Relaxed surfaces of Ni3Mg10O16 (Cm)

Miller indices refer to the conventional cell with roughly a = 10.2 Å, b = 5.9 Å, c = 10.2 Å, beta = 109.8°. A slab's termination, or an adsorbate's site, needn't be the most stable one. Unless it was free, the lattice is the bulk crystal's, which may come from another functional.

A (111) slab (30 Mg, 9 Ni and 48 O atoms), relaxed in r2SCAN with the first 29 atoms held:
87
Lattice="5.8951 0 0 0.0247 11.7172 0 0 0 25.8662" pbc="T T F"
Mg 3.089 10.345 11.311
O 0.049 11.713 12.126
O 5.822 5.918 12.221
Mg 1.503 1.359 12.328
Mg 4.416 1.356 12.307
O 5.796 8.555 12.296
O 2.962 0.107 12.447
O 5.895 2.944 12.395
Mg 1.455 4.34 12.361
Mg 4.424 4.348 12.372
O 3.028 5.895 12.358
Ni 4.451 7.314 12.363
Mg 1.491 7.364 12.386
O 3.119 8.619 12.466
O 2.931 2.96 12.598
Mg 5.893 10.164 13.383
O 4.375 7.352 14.229
O 1.727 7.365 14.341
Mg 5.889 2.872 14.427
Ni 3.02 8.741 14.408
O 1.692 10.056 14.432
Mg 2.976 11.616 14.361
O 1.599 1.571 14.469
O 4.283 1.597 14.495
Ni 2.942 2.901 14.468
O 4.296 4.23 14.458
Mg 2.985 5.858 14.483
O 4.299 10.121 14.488
O 1.591 4.241 14.555
Mg 1.066 1.554 7.991
O 2.714 11.56 7.995
O 2.711 2.893 8.136
O 5.833 3.111 8.144
O 2.869 8.868 8.053
O 2.921 5.897 8.218
O 0.032 8.825 8.196
Mg 4.335 10.313 8.223
Mg 4.235 4.199 8.264
Mg 1.415 4.408 8.266
Mg 1.485 7.4 8.296
Mg 4.347 7.388 8.292
Ni 1.488 10.22 8.263
O 0.128 11.525 8.294
O 5.855 5.961 8.398
Mg 3.172 1.339 9.262
O 1.352 1.364 10.158
Mg 0.008 2.924 10.228
O 1.382 10.305 10.19
O 4.631 10.372 10.171
O 4.713 1.342 10.319
O 4.526 4.54 10.304
O 1.299 4.583 10.336
Mg 2.926 5.859 10.301
Ni 5.861 5.89 10.309
O 1.325 7.199 10.316
Mg 5.889 8.843 10.34
Ni 0.08 11.683 10.259
O 4.515 7.217 10.393
Mg 0.147 7.395 15.448
O 3.016 8.697 16.271
O 2.872 2.955 16.357
O 2.854 5.598 16.447
Mg 1.512 1.385 16.528
Mg 4.407 1.359 16.534
O 0.091 2.945 16.494
Ni 1.502 4.345 16.495
Mg 1.544 10.093 16.5
Mg 4.464 10.095 16.505
O 2.983 11.67 16.512
Mg 4.392 4.358 16.631
O 0.153 5.639 16.551
O 0.057 8.84 16.626
O 0.046 11.686 16.658
Mg 2.973 7.144 17.654
O 1.399 4.467 18.301
Ni 0.108 5.867 18.361
O 4.617 1.282 18.543
O 4.72 7.117 18.546
Ni 0.054 11.664 18.466
O 1.352 1.257 18.572
Mg 0.081 2.831 18.63
O 4.845 4.488 18.581
Mg 0.049 8.752 18.589
O 1.369 10.381 18.6
O 4.622 10.386 18.6
Mg 2.997 11.662 18.621
O 1.316 7.175 18.665

A (010) slab (40 Mg, 12 Ni and 64 O atoms), relaxed in r2SCAN:
116
Lattice="10.2047 0 0 3.4458 9.5157 0 0 0 26.1606" pbc="T T F"
O 7.506 3.79 7.18
O 9.479 0.883 7.283
Mg 5.979 2.653 7.306
Mg 9.045 4.842 7.338
Mg 2.929 7.267 7.349
O 5.933 6.041 7.472
O 4.474 8.349 7.473
O 6.73 1.357 8.398
Mg 8.562 2.275 8.389
O 10.203 3.836 8.486
Ni 0.051 0.014 8.622
Ni 6.746 4.863 8.62
O 3.172 5.846 8.598
O 6.762 8.214 8.642
O 12.164 8.273 8.6
O 1.41 1.24 8.663
O 5.226 3.724 8.669
O 8.347 5.879 8.719
Ni 5.296 7.218 8.658
Mg 1.7 4.632 8.845
Mg 10.774 9.355 9.333
Mg 2.831 0.317 9.504
O 9.269 1.072 9.896
O 7.581 3.706 9.949
Mg 5.993 2.348 10.038
Mg 4.235 4.754 10.034
O 5.997 5.939 9.953
Mg 7.743 7.228 9.999
O 4.386 8.306 9.981
Mg 9.318 4.74 10.126
Mg 2.614 7.169 10.139
Mg 10.962 2.25 10.189
O 4.425 1.104 10.291
O 2.46 3.652 10.325
O 9.428 8.276 10.343
O 11.08 5.884 10.367
O 6.704 1.086 11.474
Mg 6.801 4.722 11.545
O 7.07 8.387 11.537
O 1.772 1.241 11.553
Mg 3.441 2.315 11.611
O 5.128 3.606 11.581
O 10.348 3.657 11.61
Ni 11.904 4.749 11.643
O 3.252 5.835 11.602
O 8.61 5.984 11.617
Ni 10.237 7.118 11.603
O 11.801 8.136 11.582
Ni 8.607 9.493 11.568
Mg 8.576 0.571 11.717
Mg 5.179 8.864 11.76
O 9.366 8.245 12.814
O 4.457 1.096 12.882
O 11.105 5.895 12.934
O 2.486 3.697 12.989
Mg 4.271 4.73 13.043
Mg 0.958 2.265 13.093
Mg 6.06 2.265 13.068
Mg 9.374 4.73 13.117
Mg 7.651 7.181 13.063
Mg 12.753 7.181 13.097
O 7.588 3.697 13.171
O 6.002 5.895 13.226
O 9.56 1.096 13.279
O 4.263 8.245 13.347
Mg 3.474 0.571 14.444
Mg 10.282 8.864 14.401
Mg 8.543 2.315 14.549
Ni 6.802 4.749 14.518
O 3.508 5.984 14.543
O 6.874 1.241 14.608
O 10.23 3.606 14.58
O 5.246 3.657 14.551
Mg 11.903 4.722 14.616
O 8.354 5.835 14.559
Ni 5.135 7.118 14.557
O 6.698 8.136 14.579
O 12.172 8.387 14.624
Ni 3.505 9.493 14.593
O 1.601 1.086 14.686
O 7.562 3.652 15.835
O 5.977 5.884 15.793
O 4.326 8.276 15.817
O 9.528 1.104 15.869
Mg 5.86 2.25 15.972
Mg 4.216 4.74 16.034
Mg 7.717 7.169 16.021
Mg 0.891 2.348 16.122
Mg 9.337 4.754 16.127
O 2.478 3.706 16.212
O 11.099 5.939 16.207
Mg 2.641 7.228 16.161
O 9.488 8.306 16.179
O 4.166 1.072 16.265
Mg 7.933 0.317 16.656
Mg 5.671 9.355 16.828
Mg 6.802 4.632 17.316
O 3.245 5.879 17.442
Ni 5.153 0.014 17.539
O 6.512 1.24 17.497
O 10.328 3.724 17.492
Ni 11.848 4.863 17.54
Ni 10.398 7.218 17.503
O 11.865 8.214 17.518
O 8.275 5.846 17.563
O 7.062 8.273 17.561
O 5.1 3.836 17.674
O 1.628 1.357 17.763
Mg 3.46 2.275 17.772
O 11.036 6.041 18.689
O 9.576 8.349 18.687
Mg 3.942 4.842 18.822
Mg 8.032 7.267 18.811
O 4.377 0.883 18.878
Mg 11.082 2.653 18.855
O 2.404 3.79 18.98

A (111) slab (30 Mg, 9 Ni and 48 O atoms), relaxed in r2SCAN with the first 29 atoms held:
87
Lattice="5.8951 0 0 0.0247 11.7172 0 0 0 25.9263" pbc="T T F"
O 4.375 7.352 11.311
O 1.727 7.365 11.422
Mg 2.976 11.616 11.443
Ni 2.942 2.901 11.55
Mg 5.889 2.872 11.509
O 4.296 4.23 11.539
Ni 3.02 8.741 11.49
O 1.692 10.056 11.514
O 1.599 1.571 11.551
O 4.283 1.597 11.577
O 1.591 4.241 11.637
Mg 2.985 5.858 11.565
O 4.299 10.121 11.57
Mg 0.151 7.363 12.544
O 3.007 8.731 13.359
O 2.885 2.936 13.454
O 2.859 5.572 13.528
Mg 1.503 10.091 13.54
Mg 1.487 1.366 13.605
Mg 4.413 1.358 13.594
O 0.09 2.913 13.59
Ni 1.513 4.332 13.596
Mg 4.449 4.382 13.619
Mg 4.485 10.094 13.561
O 2.982 11.679 13.627
O 0.181 5.637 13.698
O 0.049 8.842 13.679
O 5.913 11.695 13.831
Mg 2.956 7.182 14.615
O 4.696 10.317 7.231
Mg 5.888 2.97 7.328
O 1.145 1.286 7.392
O 4.789 1.289 7.376
O 4.556 4.545 7.386
O 1.295 4.552 7.435
Mg 2.917 5.823 7.352
O 1.3 7.114 7.367
Mg 5.902 8.753 7.366
O 1.298 10.23 7.441
Ni 5.876 5.843 7.512
O 4.522 7.155 7.542
Ni 0.062 11.555 7.57
Mg 3.048 10.391 8.261
O 0.001 0.016 9.357
Mg 1.505 1.387 9.401
Mg 4.402 1.399 9.372
O 2.997 5.862 9.445
O 5.815 5.897 9.351
Mg 1.517 7.392 9.444
O 5.783 8.519 9.354
O 2.966 0.124 9.49
O 5.9 2.96 9.484
Mg 1.476 4.35 9.455
Mg 4.402 4.341 9.457
Ni 4.439 7.303 9.453
O 3.137 8.625 9.549
O 2.93 2.951 9.686
Mg 5.9 10.097 10.471
O 1.339 4.353 15.436
Mg 0.079 8.641 15.607
O 1.377 1.274 15.686
O 4.594 1.254 15.682
Mg 0.021 2.834 15.721
O 4.629 4.388 15.726
Ni 0.071 5.774 15.658
O 4.661 7.086 15.682
O 1.398 10.334 15.71
O 4.609 10.322 15.694
Ni 0.056 11.639 15.697
Mg 2.997 11.618 15.657
O 1.403 7.084 15.754
Mg 2.809 4.438 16.639
O 0.167 5.781 17.538
O 5.899 11.685 17.633
Ni 4.486 1.37 17.678
Mg 1.632 1.481 17.701
Mg 1.72 7.116 17.74
Mg 4.512 7.25 17.693
Mg 1.589 10.01 17.696
Mg 4.472 10.085 17.706
O 3.066 0.003 17.756
O 5.865 2.625 17.801
O 3.249 2.753 17.785
O 0.084 8.705 17.79
O 3.044 8.689 17.938
Mg 4.822 4.31 18.007
O 3.27 5.72 18.022

A (10-1) slab (30 Mg, 9 Ni and 48 O atoms), relaxed in r2SCAN with the first 29 atoms held:
87
Lattice="5.9052 0 0 0 11.6718 0 0 0 25.6339" pbc="T T F"
Ni 2.953 0.048 11.334
O 1.698 1.432 11.349
O 4.207 1.432 11.349
Ni 2.953 2.924 11.32
O 1.64 4.254 11.325
O 4.265 4.254 11.325
O 1.603 7.548 11.33
O 4.302 7.548 11.33
Mg 2.953 5.807 11.421
Mg 0 8.8 11.395
Ni 2.953 8.844 11.352
O 1.661 10.243 11.356
O 4.245 10.243 11.356
Mg 0 4.41 12.45
O 2.953 2.845 13.207
O 2.953 8.862 13.243
O 2.953 0.058 13.344
O 2.953 6.019 13.331
Mg 1.461 1.573 13.387
Mg 4.444 1.573 13.387
O 0 8.865 13.411
Mg 1.507 7.283 13.474
Mg 4.399 7.283 13.474
Mg 1.462 10.278 13.454
Mg 4.443 10.278 13.454
O 0 0.095 13.615
O 0 5.974 13.599
O 0 2.892 13.666
Mg 2.953 4.431 14.314
O 1.258 1.266 7.142
O 4.648 1.266 7.141
Mg 0 2.896 7.198
O 1.312 4.664 7.16
O 4.593 4.664 7.16
Mg 2.953 5.884 7.185
O 1.169 10.17 7.242
O 4.736 10.17 7.242
Ni 0 5.928 7.328
O 1.256 7.305 7.271
O 4.649 7.305 7.271
Ni 0 11.66 7.337
Ni 0 8.798 7.358
Mg 2.953 1.438 8.167
O 0 3.073 9.133
O 0 5.912 9.139
O 0 11.553 9.143
O 0 8.777 9.229
Mg 1.541 10.301 9.225
Mg 4.364 10.301 9.225
Mg 1.476 4.305 9.283
Mg 4.429 4.305 9.283
O 2.953 5.894 9.265
Mg 1.528 7.318 9.298
Mg 4.378 7.318 9.298
O 2.953 2.979 9.427
O 2.953 8.817 9.471
O 2.953 11.642 9.505
Mg 0 1.529 10.175
Mg 2.951 0.081 15.514
Ni 5.904 0.114 15.514
O 1.298 1.486 15.503
O 4.605 1.486 15.502
Ni 5.904 2.996 15.49
O 1.247 4.361 15.506
O 4.656 4.361 15.505
Ni 5.904 5.876 15.464
O 1.257 7.216 15.492
O 4.646 7.216 15.492
Mg 5.904 8.798 15.511
O 1.336 10.478 15.49
O 4.566 10.478 15.49
O 5.903 2.987 17.444
O 5.904 5.868 17.421
O 2.95 0.093 17.546
O 5.903 0.108 17.462
Mg 1.536 1.595 17.543
Mg 4.364 1.595 17.542
Mg 1.568 4.476 17.517
Mg 4.333 4.476 17.516
Mg 1.569 7.345 17.465
Mg 4.339 7.346 17.467
Mg 1.516 10.207 17.539
Mg 4.384 10.207 17.539
O 5.903 8.846 17.576
O 2.95 8.836 17.74
O 2.95 2.981 17.823
O 2.952 5.89 17.811

A (112) slab (40 Mg, 12 Ni and 64 O atoms), relaxed in r2SCAN with the first 44 atoms held:
116
Lattice="5.8951 0 0 2.9621 15.2743 0 0 0 27.0441" pbc="T T F"
Mg 4.44 4.749 11.41
Mg 1.458 4.752 11.39
Mg 2.965 12.491 11.523
Mg 2.911 1.66 11.634
O 4.355 13.999 11.684
O 7.602 13.981 11.795
O 2.937 6.257 11.905
O 5.868 6.217 12.106
Ni 0.037 0.012 12.234
Mg 4.392 7.609 12.252
Mg 7.361 7.614 12.265
O 2.865 9.166 12.546
O 4.605 1.271 12.615
O 1.316 1.318 12.686
O 5.965 9.106 12.671
Mg 6.026 13.673 12.873
Mg 5.889 2.791 12.97
Mg 4.428 10.513 13.098
Ni 7.388 10.471 13.063
O 2.839 11.683 13.334
O 4.536 4.371 13.528
O 6.056 11.699 13.516
O 1.325 4.389 13.561
Mg 2.931 5.635 13.842
Ni 5.88 5.652 13.889
O 2.986 14.769 14.03
O 7.234 6.933 14.24
O 4.528 6.917 14.337
O 5.924 14.788 14.368
Mg 1.503 0.751 14.594
Mg 4.416 0.754 14.574
Mg 5.922 8.493 14.707
Mg 2.936 12.936 14.818
O 7.312 10.001 14.868
O 4.665 9.983 14.979
O 5.895 2.259 15.089
O 2.931 2.218 15.29
Mg 1.455 3.611 15.436
Mg 4.424 3.616 15.449
Ni 5.957 11.288 15.418
O 5.822 5.168 15.73
O 4.629 12.547 15.799
O 3.028 5.108 15.856
O 7.236 12.595 15.87
O 4.48 12.589 7.173
O 7.193 12.57 7.216
Mg 2.878 13.792 7.479
Ni 5.841 13.665 7.617
O 5.867 7.485 7.887
O 2.937 7.643 7.911
O 7.163 14.98 7.864
O 4.479 14.965 8.053
Mg 2.921 1.216 8.31
Mg 7.288 8.738 8.296
Mg 4.462 8.762 8.28
Mg 5.9 5.72 8.547
O 1.689 2.761 8.578
O 4.218 2.678 8.699
O 5.874 10.215 8.748
O 2.902 10.207 8.91
Mg 7.312 11.583 8.903
Mg 4.397 11.61 8.966
Ni 2.958 3.881 9.187
O 1.657 5.246 9.447
O 5.782 13.18 9.363
O 4.25 5.241 9.455
O 2.996 13.124 9.492
Mg 5.947 2.395 9.621
Mg 2.941 6.763 9.68
Ni 4.412 14.489 9.885
Mg 7.368 14.545 9.906
O 2.798 0.421 10.155
O 0.135 0.436 10.356
O 4.246 8.387 10.383
O 7.488 8.368 10.355
Ni 2.918 9.654 10.707
Mg 5.863 9.656 10.665
O 2.946 3.499 10.95
O 4.274 10.937 11.053
O 5.905 3.503 11.17
O 7.459 10.911 11.186
Mg 3.076 9.783 16.09
Mg 5.913 14.087 16.145
Ni 4.457 6.471 16.219
Mg 1.503 6.513 16.26
O 5.809 7.685 16.526
O 3.125 7.734 16.648
O 1.599 0.379 16.693
O 4.279 0.389 16.711
Mg 5.879 1.624 17.014
Ni 2.947 1.639 17.059
O 5.945 10.784 17.299
O 4.291 2.93 17.413
O 1.606 2.917 17.456
Mg 4.431 12.2 17.749
O 2.996 10.831 17.783
Mg 7.431 12.187 17.77
Mg 2.995 4.456 17.949
O 4.364 5.977 18.045
Mg 5.875 8.874 18.064
O 1.733 5.954 18.165
O 5.915 13.547 18.284
O 2.972 13.518 18.445
Ni 3.008 7.257 18.532
Mg 4.403 14.892 18.576
Mg 7.427 14.865 18.565
O 2.882 1.123 18.928
O 5.942 1.107 19.043
Mg 6.02 5.429 18.995
O 1.637 8.382 19.065
O 4.328 8.389 19.193
Mg 2.975 9.691 19.243
Ni 1.47 2.49 19.323
Mg 4.466 2.498 19.413
O 2.824 3.581 19.765
O 6.033 3.661 19.76
